Relaxed structures from a DFT study of acac adsorbed on Al-terminated θ-CuAl2(001) precovered with 10.9 O per nm²

They can include metastable forms and reference structures, such as a clean host or a free molecule. Learned potentials proposed many of the starting structures, and made any amorphous part.

A slab (Al80C5Cu30H7O22), relaxed in rev-vdW-DF2 with the first 60 atoms held:
144
Lattice="13.5152 0 0 0 13.5152 0 0 0 25" pbc="T T F"
Al 2.275 0.068 6
Al 5.474 0.428 6
Al 13.447 2.275 6
Al 3.131 2.635 6
Al 7.681 2.771 6
Al 10.88 3.131 6
Al 5.338 4.978 6
Al 8.537 5.338 6
Al 13.087 5.474 6
Al 2.771 5.834 6
Al 10.744 7.681 6
Al 0.428 8.041 6
Al 4.978 8.177 6
Al 8.177 8.537 6
Al 2.635 10.384 6
Al 5.834 10.744 6
Al 10.384 10.88 6
Al 0.068 11.24 6
Al 8.041 13.087 6
Al 11.24 13.447 6
Cu 0 0 7.218
Cu 9.461 1.352 7.218
Cu 5.406 2.703 7.218
Cu 1.352 4.055 7.218
Cu 10.812 5.406 7.218
Cu 6.758 6.758 7.218
Cu 2.703 8.109 7.218
Cu 12.164 9.461 7.218
Cu 8.109 10.812 7.218
Cu 4.055 12.164 7.218
Al 3.987 0.924 8.435
Al 7.186 1.284 8.435
Al 11.736 1.419 8.435
Al 1.419 1.779 8.435
Al 9.393 3.627 8.435
Al 12.591 3.987 8.435
Al 3.627 4.122 8.435
Al 6.826 4.482 8.435
Al 1.284 6.33 8.435
Al 4.482 6.69 8.435
Al 9.033 6.826 8.435
Al 12.232 7.186 8.435
Al 6.69 9.033 8.435
Al 9.889 9.393 8.435
Al 0.924 9.529 8.435
Al 4.122 9.889 8.435
Al 12.096 11.736 8.435
Al 1.779 12.096 8.435
Al 6.33 12.232 8.435
Al 9.529 12.591 8.435
Cu 0 0 9.653
Cu 9.461 1.352 9.653
Cu 5.406 2.703 9.653
Cu 1.352 4.055 9.653
Cu 10.812 5.406 9.653
Cu 6.758 6.758 9.653
Cu 2.703 8.109 9.653
Cu 12.164 9.461 9.653
Cu 8.109 10.812 9.653
Cu 4.055 12.164 9.653
Al 5.022 8.318 10.62
Al 5.616 0.378 10.793
Al 13.453 2.186 10.833
Al 3.152 2.557 10.787
Al 7.668 2.676 10.839
Al 8.542 5.254 10.847
Al 8.169 8.592 10.807
Al 2.694 10.518 10.837
Al 2.231 13.507 10.817
Al 10.815 3.15 10.939
Al 10.724 7.62 10.867
Al 0.27 7.928 10.887
Al 5.819 10.815 10.852
Al 10.328 10.772 10.91
Al 0.022 11.154 10.907
Al 8.251 13.05 10.932
Al 11.25 13.429 10.894
Al 2.412 5.957 11.001
Al 5.48 4.936 11.128
Al 12.981 5.191 11.078
O 3.973 5.804 12.048
Cu 6.904 6.762 12.023
Cu 2.472 8.394 12.014
Cu 12.032 9.384 12.045
Cu 8.006 10.842 12.049
Cu 9.522 1.375 12.105
Cu 5.369 2.6 12.147
Cu 1.419 3.81 12.105
Cu 4.127 12.276 12.133
Cu 10.682 5.455 12.154
Cu 13.397 13.27 12.179
Al 3.82 1.024 13.087
Al 7.346 1.583 13.366
Al 0.836 1.787 13.39
Al 6.321 12.011 13.407
Al 1.887 12.557 13.426
Al 3.405 4.552 13.457
O 5.957 7.641 13.586
Al 6.809 9.21 13.559
Al 12.351 7.541 13.701
Al 10.076 9.592 13.703
Al 3.82 10.296 13.652
Al 9.258 12.887 13.699
Al 9.236 4.131 13.776
Al 12.266 4.324 13.833
Al 6.628 4.755 13.778
Al 4.302 6.944 13.765
Al 9.26 7.024 13.81
O 3.452 8.551 13.77
Al 11.166 1.806 13.944
O 2.266 0.808 14.092
O 8.475 8.69 14.094
Al 11.91 12.15 14.124
O 12.871 2.537 14.151
O 7.653 3.232 14.155
O 10.2 11.334 14.195
O 7.427 13.365 14.16
O 4.979 5.203 14.348
O 2.655 6.077 14.27
O 5.598 10.456 14.272
O 2.198 10.976 14.347
O 8.251 5.625 14.358
O 13.068 5.88 14.434
O 10.752 7.931 14.453
O 0.382 8.287 14.472
O 10.888 0.142 14.566
O 10.684 3.49 14.6
Al 1.122 6.683 14.905
Al 0.774 9.997 15.004
O 12.97 11.103 15.002
O 1.411 9.509 16.619
O 1.398 6.672 16.665
H 3.499 11.172 16.82
H 3.587 5.113 17.099
C 2.474 9.373 17.327
C 2.433 6.859 17.424
C 2.955 8.119 17.746
C 3.193 10.626 17.728
C 3.088 5.618 17.946
H 2.322 4.928 18.327
H 4.075 10.432 18.348
H 2.497 11.287 18.267
H 3.832 8.127 18.392
H 3.832 5.822 18.723

A slab (Al80C5Cu30H7O22), relaxed in rev-vdW-DF2 with the first 60 atoms held:
144
Lattice="13.5152 0 0 0 13.5152 0 0 0 25" pbc="T T F"
Al 2.275 0.068 6
Al 5.474 0.428 6
Al 13.447 2.275 6
Al 3.131 2.635 6
Al 7.681 2.771 6
Al 10.88 3.131 6
Al 5.338 4.978 6
Al 8.537 5.338 6
Al 13.087 5.474 6
Al 2.771 5.834 6
Al 10.744 7.681 6
Al 0.428 8.041 6
Al 4.978 8.177 6
Al 8.177 8.537 6
Al 2.635 10.384 6
Al 5.834 10.744 6
Al 10.384 10.88 6
Al 0.068 11.24 6
Al 8.041 13.087 6
Al 11.24 13.447 6
Cu 0 0 7.218
Cu 9.461 1.352 7.218
Cu 5.406 2.703 7.218
Cu 1.352 4.055 7.218
Cu 10.812 5.406 7.218
Cu 6.758 6.758 7.218
Cu 2.703 8.109 7.218
Cu 12.164 9.461 7.218
Cu 8.109 10.812 7.218
Cu 4.055 12.164 7.218
Al 3.987 0.924 8.435
Al 7.186 1.284 8.435
Al 11.736 1.419 8.435
Al 1.419 1.779 8.435
Al 9.393 3.627 8.435
Al 12.591 3.987 8.435
Al 3.627 4.122 8.435
Al 6.826 4.482 8.435
Al 1.284 6.33 8.435
Al 4.482 6.69 8.435
Al 9.033 6.826 8.435
Al 12.232 7.186 8.435
Al 6.69 9.033 8.435
Al 9.889 9.393 8.435
Al 0.924 9.529 8.435
Al 4.122 9.889 8.435
Al 12.096 11.736 8.435
Al 1.779 12.096 8.435
Al 6.33 12.232 8.435
Al 9.529 12.591 8.435
Cu 0 0 9.653
Cu 9.461 1.352 9.653
Cu 5.406 2.703 9.653
Cu 1.352 4.055 9.653
Cu 10.812 5.406 9.653
Cu 6.758 6.758 9.653
Cu 2.703 8.109 9.653
Cu 12.164 9.461 9.653
Cu 8.109 10.812 9.653
Cu 4.055 12.164 9.653
Al 3.062 2.461 10.736
Al 7.713 2.894 10.702
Al 10.889 3.247 10.829
Al 0.419 8.109 10.834
Al 5.042 8.18 10.814
Al 5.862 10.789 10.8
Al 0.115 11.227 10.75
Al 11.246 0.05 10.881
Al 5.336 0.29 10.913
Al 13.436 2.232 10.908
Al 8.618 5.448 10.901
Al 13.049 5.5 10.879
Al 8.156 8.641 10.892
Al 2.746 10.326 10.887
Al 10.378 10.934 10.894
Al 8.021 13.188 10.872
Al 10.821 7.774 10.962
Al 2.227 13.36 10.954
Al 2.622 5.732 11.075
Al 5.699 4.821 11.178
Cu 9.428 1.513 12.017
O 4.04 4.913 11.997
Cu 6.89 6.853 12.008
Cu 2.705 8.036 12.009
Cu 13.441 0.022 12.062
Cu 5.743 2.282 12.115
Cu 1.133 3.979 12.106
Cu 10.83 5.546 12.109
Cu 8.106 11.039 12.074
Cu 12.168 9.714 12.152
Cu 4.056 12.022 12.18
Al 0.782 9.226 13.336
Al 6.129 11.492 13.465
Al 1.59 1.804 13.582
Al 3.782 9.84 13.577
Al 1.72 12.165 13.594
Al 4.157 0.81 13.656
Al 11.889 1.317 13.701
O 8.805 2.504 13.684
Al 9.761 3.973 13.674
Al 3.744 4.212 13.67
Al 9.346 6.809 13.698
Al 11.855 11.749 13.656
Al 1.259 5.95 13.801
Al 12.248 6.769 13.838
Al 6.752 8.491 13.843
Al 10.188 9.341 13.824
Al 9.219 12.483 13.778
Al 7.272 1.726 13.927
Al 12.973 3.723 13.881
O 3.547 8.09 13.929
O 13.483 12.402 13.92
O 3.297 2.524 14
O 0.401 7.585 14.039
O 10.864 13.374 14.035
O 11.304 3.05 14.105
Al 6.81 5.656 14.103
O 8.56 8.492 14.137
O 5.587 9.863 14.142
O 2.011 10.41 14.118
O 2.421 0.234 14.153
O 13.512 2.023 14.431
O 5.207 4.938 14.435
O 7.806 0.028 14.516
O 8.571 5.301 14.494
O 10.851 7.695 14.466
O 10.303 11.024 14.463
O 13.172 5.336 14.607
O 2.844 5.585 14.566
Al 4.356 6.654 14.56
O 6.063 7.193 14.945
C 6.604 12.762 14.988
C 5.429 0.174 15.383
O 6.559 2.235 15.545
H 4.651 13.092 15.881
C 5.607 1.455 15.961
H 7.882 11.308 16.009
C 7.06 12.01 16.239
H 4.451 3.079 16.742
H 6.234 11.412 16.652
H 3.725 1.453 17.021
C 4.661 2.024 16.969
H 7.415 12.71 17.016
H 5.145 1.987 17.96

A slab (Al80C5Cu30H7O22), relaxed in rev-vdW-DF2 with the first 60 atoms held:
144
Lattice="13.5152 0 0 0 13.5152 0 0 0 25" pbc="T T F"
Al 2.275 0.068 6
Al 5.474 0.428 6
Al 13.447 2.275 6
Al 3.131 2.635 6
Al 7.681 2.771 6
Al 10.88 3.131 6
Al 5.338 4.978 6
Al 8.537 5.338 6
Al 13.087 5.474 6
Al 2.771 5.834 6
Al 10.744 7.681 6
Al 0.428 8.041 6
Al 4.978 8.177 6
Al 8.177 8.537 6
Al 2.635 10.384 6
Al 5.834 10.744 6
Al 10.384 10.88 6
Al 0.068 11.24 6
Al 8.041 13.087 6
Al 11.24 13.447 6
Cu 0 0 7.218
Cu 9.461 1.352 7.218
Cu 5.406 2.703 7.218
Cu 1.352 4.055 7.218
Cu 10.812 5.406 7.218
Cu 6.758 6.758 7.218
Cu 2.703 8.109 7.218
Cu 12.164 9.461 7.218
Cu 8.109 10.812 7.218
Cu 4.055 12.164 7.218
Al 3.987 0.924 8.435
Al 7.186 1.284 8.435
Al 11.736 1.419 8.435
Al 1.419 1.779 8.435
Al 9.393 3.627 8.435
Al 12.591 3.987 8.435
Al 3.627 4.122 8.435
Al 6.826 4.482 8.435
Al 1.284 6.33 8.435
Al 4.482 6.69 8.435
Al 9.033 6.826 8.435
Al 12.232 7.186 8.435
Al 6.69 9.033 8.435
Al 9.889 9.393 8.435
Al 0.924 9.529 8.435
Al 4.122 9.889 8.435
Al 12.096 11.736 8.435
Al 1.779 12.096 8.435
Al 6.33 12.232 8.435
Al 9.529 12.591 8.435
Cu 0 0 9.653
Cu 9.461 1.352 9.653
Cu 5.406 2.703 9.653
Cu 1.352 4.055 9.653
Cu 10.812 5.406 9.653
Cu 6.758 6.758 9.653
Cu 2.703 8.109 9.653
Cu 12.164 9.461 9.653
Cu 8.109 10.812 9.653
Cu 4.055 12.164 9.653
Al 0.175 11.246 10.72
Al 5.634 0.267 10.762
Al 3.151 2.502 10.759
Al 10.995 3.199 10.844
Al 10.823 7.697 10.846
Al 5.029 8.181 10.829
Al 5.862 10.758 10.79
Al 10.313 10.917 10.836
Al 2.265 13.481 10.84
Al 0.086 2.132 10.914
Al 7.641 2.731 10.863
Al 8.545 5.329 10.853
Al 12.991 5.602 10.88
Al 0.426 8.185 10.902
Al 8.218 8.587 10.882
Al 2.761 10.372 10.858
Al 2.474 5.888 11.03
Al 8.3 13.111 11.039
Al 11.314 13.514 11.011
Al 5.572 4.856 11.203
O 3.881 5.122 11.956
Cu 6.876 6.869 12.033
Cu 12.084 9.666 12.014
Cu 9.652 1.477 12.097
Cu 5.417 2.295 12.115
Cu 0.95 4.165 12.101
Cu 10.733 5.557 12.119
Cu 2.609 8.187 12.052
Cu 8.074 10.871 12.06
Cu 4.126 12.111 12.097
Cu 0.027 13.327 12.172
Al 6.18 11.557 13.429
Al 1.962 12.39 13.378
Al 4.203 0.617 13.49
O 8.561 2.755 13.507
Al 0.717 9.562 13.547
Al 1.266 1.717 13.553
O 2.327 3.145 13.606
Al 3.502 4.416 13.602
Al 9.069 7.017 13.623
Al 3.723 10.011 13.574
Al 12.058 7.096 13.714
Al 9.643 9.66 13.68
Al 11.892 12.027 13.735
Al 9.326 12.906 13.718
Al 11.516 1.629 13.842
Al 7.122 1.837 13.822
Al 12.589 4.046 13.795
Al 9.511 4.202 13.767
Al 1.056 6.252 13.765
O 12.732 10.458 13.846
Al 6.532 8.573 13.884
O 0.227 7.885 14.045
O 3.421 8.281 13.954
Al 6.595 5.755 14.146
O 10.602 8.065 14.114
O 2.468 0.471 14.21
O 13.199 2.293 14.24
O 5.47 10.015 14.175
O 2.055 10.694 14.155
O 10.176 11.305 14.191
O 8.264 8.623 14.336
O 7.773 0.184 14.444
O 10.997 3.355 14.389
O 4.961 5.05 14.447
O 11 0.039 14.469
O 8.377 5.493 14.548
O 12.964 5.64 14.518
O 2.619 5.811 14.521
Al 4.141 6.8 14.589
O 5.838 7.285 14.974
C 6.654 12.831 14.955
C 5.444 0.155 15.377
O 6.401 2.315 15.435
C 5.492 1.475 15.856
H 8.055 11.461 15.929
H 4.685 13.04 15.862
C 7.191 12.098 16.183
H 4.061 2.992 16.354
H 6.417 11.439 16.604
C 4.435 2.038 16.755
H 3.602 1.34 16.901
H 7.507 12.815 16.962
H 4.892 2.262 17.733

A slab (Al80C5Cu30H7O22), relaxed in rev-vdW-DF2 with the first 60 atoms held:
144
Lattice="13.5152 0 0 0 13.5152 0 0 0 25" pbc="T T F"
Al 2.275 0.068 6
Al 5.474 0.428 6
Al 13.447 2.275 6
Al 3.131 2.635 6
Al 7.681 2.771 6
Al 10.88 3.131 6
Al 5.338 4.978 6
Al 8.537 5.338 6
Al 13.087 5.474 6
Al 2.771 5.834 6
Al 10.744 7.681 6
Al 0.428 8.041 6
Al 4.978 8.177 6
Al 8.177 8.537 6
Al 2.635 10.384 6
Al 5.834 10.744 6
Al 10.384 10.88 6
Al 0.068 11.24 6
Al 8.041 13.087 6
Al 11.24 13.447 6
Cu 0 0 7.218
Cu 9.461 1.352 7.218
Cu 5.406 2.703 7.218
Cu 1.352 4.055 7.218
Cu 10.812 5.406 7.218
Cu 6.758 6.758 7.218
Cu 2.703 8.109 7.218
Cu 12.164 9.461 7.218
Cu 8.109 10.812 7.218
Cu 4.055 12.164 7.218
Al 3.987 0.924 8.435
Al 7.186 1.284 8.435
Al 11.736 1.419 8.435
Al 1.419 1.779 8.435
Al 9.393 3.627 8.435
Al 12.591 3.987 8.435
Al 3.627 4.122 8.435
Al 6.826 4.482 8.435
Al 1.284 6.33 8.435
Al 4.482 6.69 8.435
Al 9.033 6.826 8.435
Al 12.232 7.186 8.435
Al 6.69 9.033 8.435
Al 9.889 9.393 8.435
Al 0.924 9.529 8.435
Al 4.122 9.889 8.435
Al 12.096 11.736 8.435
Al 1.779 12.096 8.435
Al 6.33 12.232 8.435
Al 9.529 12.591 8.435
Cu 0 0 9.653
Cu 9.461 1.352 9.653
Cu 5.406 2.703 9.653
Cu 1.352 4.055 9.653
Cu 10.812 5.406 9.653
Cu 6.758 6.758 9.653
Cu 2.703 8.109 9.653
Cu 12.164 9.461 9.653
Cu 8.109 10.812 9.653
Cu 4.055 12.164 9.653
Al 5.022 8.318 10.62
Al 5.615 0.378 10.793
Al 13.453 2.186 10.833
Al 3.151 2.557 10.788
Al 7.668 2.676 10.839
Al 8.542 5.254 10.847
Al 8.169 8.592 10.807
Al 2.694 10.518 10.837
Al 2.231 13.506 10.817
Al 10.815 3.15 10.939
Al 10.724 7.62 10.867
Al 0.27 7.928 10.887
Al 5.819 10.815 10.852
Al 10.328 10.772 10.91
Al 0.022 11.154 10.907
Al 8.25 13.05 10.932
Al 11.25 13.429 10.894
Al 2.411 5.957 11.001
Al 5.479 4.936 11.129
Al 12.981 5.191 11.078
O 3.972 5.805 12.049
Cu 6.903 6.763 12.023
Cu 2.472 8.394 12.014
Cu 12.031 9.384 12.044
Cu 8.005 10.842 12.049
Cu 9.521 1.375 12.105
Cu 5.368 2.6 12.147
Cu 1.419 3.81 12.105
Cu 4.126 12.276 12.134
Cu 10.682 5.455 12.154
Cu 13.397 13.27 12.179
Al 3.819 1.023 13.086
Al 7.345 1.583 13.366
Al 0.836 1.786 13.39
Al 6.32 12.011 13.408
Al 1.887 12.556 13.427
Al 3.405 4.553 13.458
O 5.957 7.641 13.586
Al 6.808 9.21 13.56
Al 12.35 7.539 13.701
Al 10.076 9.592 13.703
Al 3.819 10.296 13.655
Al 9.256 12.888 13.699
Al 9.235 4.131 13.776
Al 12.265 4.324 13.834
Al 6.627 4.754 13.779
Al 4.302 6.944 13.767
Al 9.259 7.024 13.81
O 3.452 8.551 13.77
Al 11.166 1.805 13.944
O 2.266 0.807 14.092
O 8.474 8.69 14.095
Al 11.908 12.15 14.122
O 12.87 2.537 14.151
O 7.653 3.231 14.155
O 10.198 11.334 14.194
O 7.426 13.365 14.16
O 4.978 5.203 14.348
O 2.655 6.077 14.272
O 5.597 10.456 14.273
O 8.251 5.624 14.358
O 13.068 5.88 14.435
O 2.197 10.976 14.35
O 10.751 7.93 14.453
O 0.381 8.287 14.47
O 10.887 0.142 14.566
O 10.684 3.489 14.6
Al 1.121 6.684 14.907
Al 0.771 9.996 15.003
O 12.967 11.103 15
O 1.399 9.508 16.62
O 1.392 6.673 16.667
H 3.48 11.178 16.849
H 3.567 5.111 17.128
C 2.453 9.377 17.342
C 2.418 6.864 17.437
C 2.935 8.124 17.765
C 3.159 10.634 17.753
C 3.068 5.624 17.969
H 2.449 11.293 18.276
H 2.298 4.939 18.353
H 3.804 8.134 18.42
H 4.03 10.446 18.391
H 3.81 5.831 18.748

A slab (Al80Cu30O20), relaxed in rev-vdW-DF2 with the first 60 atoms held:
130
Lattice="13.5152 0 0 0 13.5152 0 0 0 25" pbc="T T F"
Al 2.275 0.068 6
Al 5.474 0.428 6
Al 13.447 2.275 6
Al 3.131 2.635 6
Al 7.681 2.771 6
Al 10.88 3.131 6
Al 5.338 4.978 6
Al 8.537 5.338 6
Al 13.087 5.474 6
Al 2.771 5.834 6
Al 10.744 7.681 6
Al 0.428 8.041 6
Al 4.978 8.177 6
Al 8.177 8.537 6
Al 2.635 10.384 6
Al 5.834 10.744 6
Al 10.384 10.88 6
Al 0.068 11.24 6
Al 8.041 13.087 6
Al 11.24 13.447 6
Cu 0 0 7.218
Cu 9.461 1.352 7.218
Cu 5.406 2.703 7.218
Cu 1.352 4.055 7.218
Cu 10.812 5.406 7.218
Cu 6.758 6.758 7.218
Cu 2.703 8.109 7.218
Cu 12.164 9.461 7.218
Cu 8.109 10.812 7.218
Cu 4.055 12.164 7.218
Al 3.987 0.924 8.435
Al 7.186 1.284 8.435
Al 11.736 1.419 8.435
Al 1.419 1.779 8.435
Al 9.393 3.627 8.435
Al 12.591 3.987 8.435
Al 3.627 4.122 8.435
Al 6.826 4.482 8.435
Al 1.284 6.33 8.435
Al 4.482 6.69 8.435
Al 9.033 6.826 8.435
Al 12.232 7.186 8.435
Al 6.69 9.033 8.435
Al 9.889 9.393 8.435
Al 0.924 9.529 8.435
Al 4.122 9.889 8.435
Al 12.096 11.736 8.435
Al 1.779 12.096 8.435
Al 6.33 12.232 8.435
Al 9.529 12.591 8.435
Cu 0 0 9.653
Cu 9.461 1.352 9.653
Cu 5.406 2.703 9.653
Cu 1.352 4.055 9.653
Cu 10.812 5.406 9.653
Cu 6.758 6.758 9.653
Cu 2.703 8.109 9.653
Cu 12.164 9.461 9.653
Cu 8.109 10.812 9.653
Cu 4.055 12.164 9.653
Al 3.096 2.463 10.708
Al 7.695 2.879 10.736
Al 0.143 11.221 10.731
Al 5.553 0.271 10.812
Al 13.009 5.579 10.814
Al 5.051 8.187 10.816
Al 8.26 8.555 10.811
Al 5.856 10.769 10.81
Al 11.249 0.087 10.919
Al 0.034 2.208 10.931
Al 10.926 3.192 10.856
Al 8.604 5.42 10.923
Al 0.443 8.149 10.861
Al 2.77 10.389 10.902
Al 10.409 10.945 10.889
Al 2.252 13.396 10.913
Al 10.908 7.72 11.008
Al 8.201 13.075 10.96
Al 2.506 5.81 11.075
Al 5.586 4.884 11.166
Cu 5.509 2.369 12.042
O 3.924 5.041 12.003
Cu 6.881 6.876 12.006
Cu 2.714 8.139 12.014
Cu 9.462 1.424 12.069
Cu 0.958 4.114 12.126
Cu 10.809 5.444 12.142
Cu 8.134 10.829 12.065
Cu 13.453 13.495 12.055
Cu 12.201 9.706 12.15
Cu 4.088 12.139 12.195
Al 3.855 1.087 13.324
Al 7.179 1.122 13.383
Al 0.803 9.256 13.377
Al 6.258 11.704 13.431
Al 1.318 1.93 13.599
O 8.384 2.43 13.645
Al 3.816 9.984 13.6
Al 1.77 12.231 13.583
Al 9.309 12.396 13.64
Al 11.601 1.378 13.707
Al 9.409 3.874 13.675
Al 3.623 4.339 13.672
Al 9.236 6.785 13.667
Al 11.921 11.711 13.722
Al 12.577 3.85 13.812
Al 12.167 6.845 13.818
Al 6.684 8.587 13.842
Al 10.095 9.314 13.772
Al 1.116 5.94 13.89
O 3.57 8.223 13.905
O 0.012 12.428 13.867
O 2.987 2.718 13.963
O 2.284 0.397 14.081
Al 6.696 5.727 14.098
O 0.343 7.613 14.061
O 8.474 8.492 14.13
O 2.03 10.478 14.13
O 10.917 13.289 14.133
O 10.954 3.074 14.226
O 5.627 10.059 14.154
O 13.2 2.133 14.334
O 5.097 5.021 14.445
O 10.737 7.689 14.44
O 10.347 10.956 14.424
O 8.429 5.287 14.496
O 12.996 5.385 14.64
O 2.749 5.719 14.584
Al 4.275 6.758 14.579
O 5.985 7.279 14.932
